Relaxed structures from a DFT study of C on As's site at the perfect screw dislocation in GaAs (F-43m)

They can include metastable forms and reference structures, such as a clean host or a free molecule. Learned potentials proposed many of the starting structures, and made any amorphous part.

The defect in the dipole's cell (As287CGa288, charge -1), relaxed in r2SCAN:
576
Lattice="21.2493 -19.6576 2.0034 20.655 19.6576 -2.0062 0 0 16.0337" pbc="T T T"
Ga 30.104 10.229 -0.971
As 27.775 9.463 -0.755
Ga 13.84 6.892 -0.676
As 13.843 9.345 -0.744
As 25.467 6.174 -0.568
Ga 16.157 10.178 -0.595
Ga 23.128 10.254 -0.567
As 16.153 12.633 -0.558
Ga 25.429 13.556 -0.592
As 18.514 6.122 -0.503
Ga 20.827 6.96 -0.487
As 20.812 9.417 -0.528
As 23.115 12.713 -0.505
Ga 18.462 13.474 -0.47
Ga 18.546 3.668 -0.359
As 18.437 15.928 -0.322
Ga 20.736 16.783 -0.293
Ga 40.721 0.402 0.029
As 20.656 19.233 -0.028
Ga 5.785 0.487 0.112
Ga 29.634 0.403 0.226
Ga 14.122 -2.953 0.38
As 5.686 2.928 0.384
Ga 35.96 3.603 0.435
As 33.651 2.735 0.615
Ga 8.001 3.704 0.618
As 11.852 -3.881 0.692
As 8.007 6.171 0.731
As 30.395 -6.921 0.837
Ga 11.809 -6.298 0.772
Ga 31.28 6.943 0.904
As 10.332 9.414 0.979
As 31.288 9.405 0.982
As 9.458 -6.971 1.119
Ga 10.327 6.953 1.06
Ga 32.706 -6.13 1.195
As 28.941 6.236 1.208
Ga 12.664 10.183 1.21
As 32.687 -3.653 1.298
As 12.728 2.788 1.331
Ga 28.945 3.808 1.266
Ga 26.616 10.275 1.293
As 15.019 6.092 1.376
Ga 24.311 6.984 1.447
As 17.325 9.378 1.428
As 24.299 9.444 1.422
As 26.615 12.739 1.365
Ga 14.976 13.452 1.431
Ga 7.039 -2.766 1.528
As 26.68 2.845 1.535
Ga 15.034 3.634 1.522
As 21.995 6.15 1.525
Ga 17.335 6.921 1.477
Ga 19.639 10.214 1.478
As 19.625 12.67 1.529
Ga 21.935 13.511 1.525
As 4.738 -3.64 1.586
Ga 35.017 -2.926 1.586
Ga 26.744 0.325 1.595
As 10.712 -0.565 1.66
As 19.717 2.849 1.681
Ga 22.025 3.692 1.658
As 21.897 15.965 1.683
As 34.866 -0.481 1.908
As 24.413 -0.381 1.943
Ga 12.948 0.372 1.918
As 17.509 -0.452 2.025
Ga 2.278 0.441 2.006
Ga 19.806 0.401 1.97
Ga 37.194 0.372 2.009
As 6.955 -0.329 2.096
As 20.001 -16.805 2.295
Ga 22.304 -15.948 2.308
As 22.202 -3.685 2.277
Ga 17.571 -2.904 2.272
Ga 24.501 -2.813 2.298
As 22.283 -13.492 2.444
As 19.924 -6.985 2.437
Ga 22.236 -6.135 2.438
As 15.268 -3.751 2.402
As 37.156 2.814 2.39
Ga 4.53 3.738 2.405
Ga 17.616 -12.745 2.492
Ga 24.594 -12.648 2.514
As 17.616 -10.286 2.542
As 24.598 -10.188 2.542
Ga 19.931 -9.44 2.489
Ga 15.277 -6.206 2.537
As 29.266 -3.553 2.515
As 15.3 -13.588 2.593
As 26.928 -6.872 2.595
Ga 10.61 -2.913 2.612
Ga 26.91 -9.329 2.671
As 9.174 3.018 2.72
Ga 32.453 3.624 2.749
Ga 12.96 -9.481 2.759
As 12.967 -7.029 2.773
Ga 29.252 -6.011 2.771
Ga 29.972 0.559 2.846
As 32.468 6.094 2.838
Ga 30.109 10.241 3.038
Ga 9.075 0.613 3.067
As 11.521 6.115 3.135
As 33.914 -7.025 3.198
Ga 8.287 -6.101 3.188
As 30.115 2.972 3.224
Ga 11.524 3.648 3.229
Ga 13.842 6.922 3.337
Ga 27.786 6.991 3.267
As 13.83 9.383 3.268
As 27.784 9.452 3.267
As 8.313 -3.628 3.362
Ga 31.52 -2.923 3.365
As 25.48 6.147 3.433
Ga 16.152 10.191 3.414
Ga 23.125 10.245 3.442
Ga 25.426 13.547 3.409
Ga 25.518 3.676 3.536
As 18.507 6.111 3.505
Ga 20.822 6.951 3.519
As 20.81 9.408 3.48
As 16.141 12.647 3.45
As 23.113 12.703 3.502
Ga 18.453 13.483 3.54
As 36.216 -3.752 3.57
As 16.222 2.811 3.586
Ga 18.537 3.654 3.65
Ga 38.515 -2.906 3.699
Ga 3.541 -2.833 3.65
As 23.198 2.883 3.681
As 18.421 15.939 3.69
Ga 20.723 16.789 3.722
As 27.855 -0.359 3.803
As 38.443 -0.454 3.949
Ga 23.293 0.436 3.937
As 3.383 -0.393 3.993
As 20.998 -0.42 3.983
Ga 16.272 0.372 3.968
Ga 40.737 0.401 4.004
As 20.629 19.239 3.998
As 13.94 -0.479 4.07
Ga 5.651 0.444 4.077
Ga 33.871 0.359 4.061
As 23.477 -16.767 4.288
Ga 18.814 -16 4.33
As 18.742 -3.723 4.288
Ga 21.046 -2.869 4.253
As 31.635 -0.567 4.292
Ga 18.763 -6.177 4.435
As 25.701 -3.629 4.366
Ga 14.078 -2.925 4.388
Ga 28.02 -2.77 4.392
As 5.706 2.913 4.394
As 18.794 -13.543 4.474
As 25.759 -13.465 4.525
Ga 21.107 -12.695 4.456
As 21.103 -10.238 4.495
Ga 23.418 -9.392 4.529
As 16.453 -7.02 4.526
As 23.412 -6.937 4.467
Ga 25.726 -6.081 4.549
Ga 35.969 3.629 4.46
Ga 14.134 -12.768 4.645
Ga 16.453 -9.476 4.563
As 33.668 2.78 4.648
Ga 28.072 -12.64 4.695
As 14.142 -10.313 4.712
As 28.075 -10.187 4.698
As 11.743 -3.662 4.678
Ga 7.995 3.841 4.678
As 30.408 -6.946 4.84
Ga 11.757 -6.149 4.773
As 7.985 6.264 4.753
Ga 30.399 -9.399 4.929
Ga 31.278 6.932 4.906
As 10.335 9.424 4.99
As 31.286 9.396 4.985
As 9.449 -6.95 5.136
Ga 10.331 6.967 5.067
Ga 32.758 -6.288 5.2
As 28.964 6.142 5.231
As 32.801 -3.875 5.276
Ga 28.968 3.667 5.334
Ga 12.663 10.189 5.254
Ga 26.607 10.279 5.295
As 12.722 2.74 5.371
As 15.013 6.075 5.38
Ga 24.313 6.965 5.448
As 17.323 9.374 5.432
As 24.298 9.429 5.425
As 26.6 12.734 5.374
Ga 7.058 -2.808 5.502
Ga 15.033 3.61 5.538
As 21.994 6.148 5.531
Ga 17.332 6.915 5.486
Ga 19.639 10.213 5.484
As 19.628 12.671 5.533
Ga 14.977 13.448 5.455
Ga 21.941 13.513 5.53
As 4.744 -3.656 5.586
Ga 35.065 -2.956 5.592
As 26.651 2.902 5.582
Ga 9.04 0.56 5.675
As 19.722 2.848 5.684
Ga 22.029 3.693 5.667
As 21.908 15.972 5.685
Ga 26.748 0.458 5.825
As 35.126 -0.507 5.937
Ga 19.809 0.397 5.937
As 17.517 -0.459 5.967
As 6.831 -0.386 6.027
As 24.442 -0.384 5.985
Ga 37.366 0.374 6.022
Ga 12.856 0.333 6.135
Ga 2.269 0.44 6.052
As 20 -16.808 6.297
Ga 22.302 -15.958 6.31
As 22.215 -3.681 6.294
Ga 17.566 -2.907 6.264
Ga 24.524 -2.827 6.321
As 22.282 -13.502 6.449
Ga 22.24 -6.134 6.45
As 15.264 -3.758 6.382
As 37.187 2.81 6.391
Ga 4.526 3.734 6.388
Ga 17.623 -12.734 6.504
Ga 24.593 -12.657 6.524
As 24.587 -10.203 6.55
Ga 19.934 -9.435 6.501
As 19.927 -6.98 6.451
Ga 15.276 -6.213 6.531
As 15.31 -13.569 6.614
As 17.62 -10.277 6.556
As 26.899 -6.919 6.596
As 29.219 -3.645 6.572
Ga 12.957 -9.484 6.733
Ga 26.905 -9.373 6.675
As 12.958 -7.028 6.72
As 9.169 2.876 6.652
Ga 29.221 -6.097 6.775
Ga 10.608 -3.013 6.825
Ga 32.425 3.636 6.789
As 31.631 -0.586 6.899
As 32.455 6.103 6.853
Ga 30.105 10.229 7.045
As 10.698 -0.586 7.083
As 11.504 6.113 7.141
Ga 8.267 -6.11 7.209
Ga 31.553 -3.012 7.158
Ga 11.479 3.649 7.205
Ga 27.779 7.004 7.245
As 33.91 -7.017 7.271
As 30.12 2.86 7.337
Ga 13.839 6.893 7.342
As 13.841 9.346 7.274
As 27.777 9.455 7.259
As 8.27 -3.651 7.402
Ga 16.155 10.179 7.423
Ga 23.133 10.243 7.448
Ga 25.43 13.554 7.423
As 18.518 6.119 7.513
As 25.473 6.164 7.453
Ga 20.831 6.956 7.53
As 20.814 9.413 7.488
As 16.15 12.635 7.461
As 23.117 12.705 7.51
Ga 18.459 13.475 7.548
As 36.209 -3.758 7.609
As 16.25 2.816 7.602
Ga 25.498 3.706 7.602
Ga 38.506 -2.908 7.724
Ga 3.556 -2.825 7.652
As 23.187 2.881 7.696
Ga 18.553 3.665 7.658
As 18.433 15.929 7.697
Ga 20.733 16.783 7.725
Ga 33.782 0.323 7.859
Ga 23.248 0.431 7.948
As 38.439 -0.461 8.024
As 3.479 -0.38 8.007
As 20.947 -0.42 7.993
As 27.776 -0.382 7.98
Ga 16.446 0.38 7.971
Ga 40.721 0.401 8.046
As 20.65 19.233 7.994
As 14.198 -0.5 8.057
Ga 5.784 0.486 8.13
As 23.468 -16.766 8.3
Ga 18.829 -15.99 8.339
As 18.726 -3.719 8.294
Ga 21.032 -2.869 8.26
Ga 29.99 0.544 8.341
Ga 18.751 -6.174 8.444
As 25.699 -3.652 8.393
Ga 14.123 -2.952 8.396
As 5.685 2.927 8.402
As 18.804 -13.537 8.482
As 25.76 -13.467 8.538
Ga 21.113 -12.694 8.462
As 21.105 -10.24 8.503
Ga 23.418 -9.397 8.539
As 16.439 -7.014 8.536
As 23.41 -6.944 8.479
Ga 28.015 -2.801 8.472
Ga 35.969 3.604 8.452
Ga 16.443 -9.471 8.573
Ga 25.726 -6.103 8.562
As 33.664 2.73 8.626
Ga 8.001 3.704 8.636
Ga 14.124 -12.75 8.657
Ga 28.068 -12.622 8.74
As 14.122 -10.285 8.722
As 28.073 -10.174 8.727
As 11.853 -3.881 8.708
As 8.006 6.171 8.749
Ga 11.81 -6.297 8.789
Ga 30.407 -9.4 8.947
As 30.399 -6.94 8.855
Ga 31.284 6.95 8.925
As 10.327 9.42 9.008
As 31.29 9.41 9
As 9.459 -6.971 9.136
Ga 10.325 6.956 9.083
Ga 32.706 -6.139 9.217
As 28.94 6.246 9.234
Ga 12.663 10.18 9.229
As 32.689 -3.657 9.311
As 12.729 2.789 9.347
Ga 28.955 3.821 9.317
Ga 26.617 10.272 9.307
As 15.02 6.092 9.391
As 17.326 9.377 9.443
As 24.302 9.436 9.44
As 26.615 12.737 9.379
Ga 7.038 -2.767 9.545
Ga 15.036 3.634 9.538
As 21.998 6.146 9.545
Ga 17.337 6.92 9.493
Ga 24.316 6.972 9.474
Ga 19.64 10.213 9.493
As 19.626 12.669 9.544
Ga 14.974 13.452 9.452
Ga 21.936 13.509 9.538
As 4.737 -3.642 9.602
Ga 35.021 -2.926 9.605
As 26.67 2.896 9.609
As 10.714 -0.565 9.677
As 19.723 2.847 9.702
Ga 22.03 3.689 9.69
As 21.897 15.964 9.698
As 34.871 -0.483 9.929
Ga 12.95 0.372 9.933
As 17.522 -0.451 10.045
As 24.357 -0.398 10.012
Ga 2.274 0.44 10.025
Ga 19.825 0.4 9.999
Ga 26.63 0.432 9.979
Ga 37.198 0.371 10.029
As 6.955 -0.33 10.113
As 20.001 -16.806 10.312
Ga 22.303 -15.951 10.326
As 22.199 -3.689 10.298
Ga 17.573 -2.903 10.287
Ga 24.506 -2.839 10.34
As 15.27 -3.75 10.418
As 37.159 2.813 10.409
Ga 4.529 3.737 10.424
As 22.28 -13.496 10.461
Ga 17.618 -12.745 10.51
Ga 24.591 -12.656 10.533
Ga 19.929 -9.443 10.507
As 19.92 -6.987 10.455
Ga 22.23 -6.14 10.457
As 15.304 -13.587 10.61
As 17.616 -10.286 10.559
As 24.59 -10.198 10.56
As 26.906 -6.896 10.616
Ga 15.279 -6.204 10.555
As 29.259 -3.619 10.608
Ga 10.611 -2.913 10.629
Ga 26.902 -9.349 10.692
As 9.174 3.018 10.737
Ga 12.963 -9.478 10.777
As 12.968 -7.027 10.79
Ga 29.236 -6.082 10.799
Ga 32.46 3.627 10.767
As 32.471 6.096 10.857
Ga 30.008 0.591 10.952
Ga 9.075 0.612 11.083
Ga 30.109 10.243 11.057
As 33.911 -7.027 11.22
Ga 8.288 -6.102 11.205
Ga 11.524 3.647 11.246
As 11.521 6.115 11.153
As 30.118 3.004 11.282
Ga 27.776 7.003 11.292
As 13.831 9.382 11.285
As 27.781 9.461 11.285
As 8.313 -3.629 11.378
Ga 31.551 -2.911 11.378
Ga 13.843 6.921 11.353
Ga 16.153 10.19 11.43
Ga 25.426 13.546 11.424
As 18.507 6.11 11.521
As 25.476 6.152 11.477
Ga 20.822 6.951 11.538
As 20.81 9.408 11.495
Ga 23.125 10.246 11.456
As 16.143 12.646 11.467
As 23.114 12.704 11.516
As 36.21 -3.751 11.594
As 16.222 2.81 11.602
Ga 25.516 3.68 11.628
Ga 18.454 13.482 11.556
Ga 38.51 -2.906 11.719
Ga 3.541 -2.834 11.666
As 23.197 2.879 11.717
Ga 18.537 3.654 11.668
As 18.422 15.938 11.707
Ga 20.723 16.789 11.737
As 38.43 -0.454 11.978
As 3.382 -0.393 12.01
As 21.001 -0.418 12.03
As 27.912 -0.3 12.016
Ga 16.271 0.371 11.982
Ga 23.301 0.434 12.026
Ga 40.728 0.401 12.027
As 20.629 19.239 12.014
As 13.94 -0.481 12.085
Ga 5.65 0.443 12.093
Ga 33.879 0.359 12.087
As 23.476 -16.768 12.306
Ga 18.816 -16 12.348
As 18.736 -3.724 12.305
Ga 21.037 -2.868 12.273
As 31.649 -0.577 12.347
As 25.693 -3.624 12.407
Ga 14.078 -2.926 12.404
Ga 28.005 -2.745 12.446
As 5.707 2.912 12.411
As 18.795 -13.543 12.493
As 25.758 -13.466 12.544
Ga 21.107 -12.695 12.474
As 21.102 -10.238 12.513
Ga 23.417 -9.392 12.547
As 16.453 -7.021 12.544
As 23.409 -6.936 12.486
Ga 18.762 -6.178 12.455
Ga 35.967 3.626 12.479
Ga 16.453 -9.477 12.581
Ga 25.72 -6.077 12.57
Ga 14.137 -12.767 12.661
Ga 28.072 -12.641 12.715
As 14.142 -10.313 12.73
As 28.072 -10.188 12.721
As 11.744 -3.662 12.695
As 33.665 2.774 12.668
Ga 7.995 3.84 12.696
Ga 11.757 -6.149 12.791
As 7.985 6.263 12.772
As 30.391 -6.925 12.89
Ga 31.273 6.928 12.927
Ga 30.391 -9.388 12.96
As 10.335 9.426 13.01
As 31.284 9.393 13.003
Ga 10.331 6.968 13.085
As 9.449 -6.949 13.153
Ga 32.755 -6.29 13.222
As 32.789 -3.879 13.303
As 28.953 6.158 13.252
Ga 12.664 10.189 13.27
Ga 26.604 10.286 13.315
As 12.721 2.738 13.385
Ga 28.929 3.692 13.388
As 15.014 6.074 13.396
As 17.325 9.374 13.447
As 24.293 9.443 13.446
As 26.599 12.739 13.392
Ga 7.059 -2.809 13.518
Ga 17.331 6.914 13.501
Ga 24.302 6.984 13.474
Ga 19.64 10.213 13.499
As 19.63 12.672 13.548
Ga 14.979 13.447 13.471
Ga 21.942 13.515 13.545
As 4.745 -3.656 13.601
Ga 35.056 -2.957 13.618
As 26.661 2.809 13.645
Ga 15.032 3.609 13.553
As 21.989 6.15 13.55
Ga 9.039 0.56 13.69
As 19.715 2.849 13.704
Ga 22.023 3.694 13.695
As 21.91 15.973 13.699
As 17.503 -0.461 13.986
As 35.093 -0.51 13.983
As 6.83 -0.387 14.043
As 24.523 -0.37 14.048
Ga 19.788 0.398 13.962
Ga 12.854 0.331 14.148
Ga 2.269 0.44 14.068
Ga 37.343 0.37 14.054
As 19.999 -16.808 14.316
Ga 22.302 -15.957 14.329
As 22.197 -3.68 14.308
Ga 17.561 -2.909 14.282
Ga 26.932 0.34 14.258
As 15.26 -3.761 14.399
Ga 24.49 -2.806 14.353
As 37.183 2.81 14.412
Ga 4.527 3.736 14.405
As 22.283 -13.5 14.467
Ga 17.621 -12.736 14.523
Ga 24.594 -12.652 14.543
Ga 19.934 -9.435 14.52
As 19.928 -6.98 14.47
Ga 15.274 -6.215 14.549
Ga 22.242 -6.131 14.471
As 15.308 -13.573 14.632
As 17.62 -10.278 14.574
As 24.588 -10.197 14.568
As 26.894 -6.909 14.614
As 29.192 -3.567 14.611
Ga 26.905 -9.367 14.696
As 12.957 -7.03 14.737
As 9.169 2.875 14.669
Ga 12.955 -9.487 14.751
Ga 29.19 -6.041 14.82
Ga 10.608 -3.013 14.842
Ga 32.38 3.595 14.81
As 31.542 -0.564 14.94
As 32.439 6.074 14.869
As 10.697 -0.587 15.099
Ga 8.267 -6.108 15.226
Ga 31.552 -2.988 15.183
Ga 11.48 3.646 15.22
As 11.506 6.109 15.155
As 33.911 -7.019 15.288
As 30.071 2.787 15.339
Ga 27.771 7.014 15.265
As 8.27 -3.65 15.419
As 36.21 -3.759 15.627
As 16.244 2.817 15.619
Ga 25.505 3.716 15.599
Ga 38.507 -2.909 15.741
Ga 3.558 -2.825 15.668
As 23.189 2.877 15.711
Ga 33.722 0.328 15.899
As 38.439 -0.462 16.043
As 3.481 -0.38 16.022
As 20.933 -0.42 16.006
C 27.769 -0.336 16.012
Ga 16.434 0.38 15.987
Ga 23.236 0.418 15.958
As 14.19 -0.502 16.073
Ga 27.884 -2.344 16.246
As 23.469 -16.765 16.317
As 18.719 -3.722 16.312
Ga 21.022 -2.868 16.277
Ga 18.827 -15.989 16.358
As 25.724 -3.578 16.387
As 18.806 -13.534 16.5
Ga 21.117 -12.686 16.48
As 21.115 -10.228 16.521
As 23.437 -6.911 16.497
Ga 18.748 -6.177 16.461
As 25.762 -13.465 16.554
Ga 16.437 -9.478 16.591
Ga 23.431 -9.372 16.558
As 16.435 -7.019 16.554
Ga 25.762 -6.045 16.579
Ga 14.11 -12.766 16.674
As 14.115 -10.297 16.738
As 28.075 -10.169 16.744
Ga 28.069 -12.619 16.757
Ga 30.405 -9.385 16.96
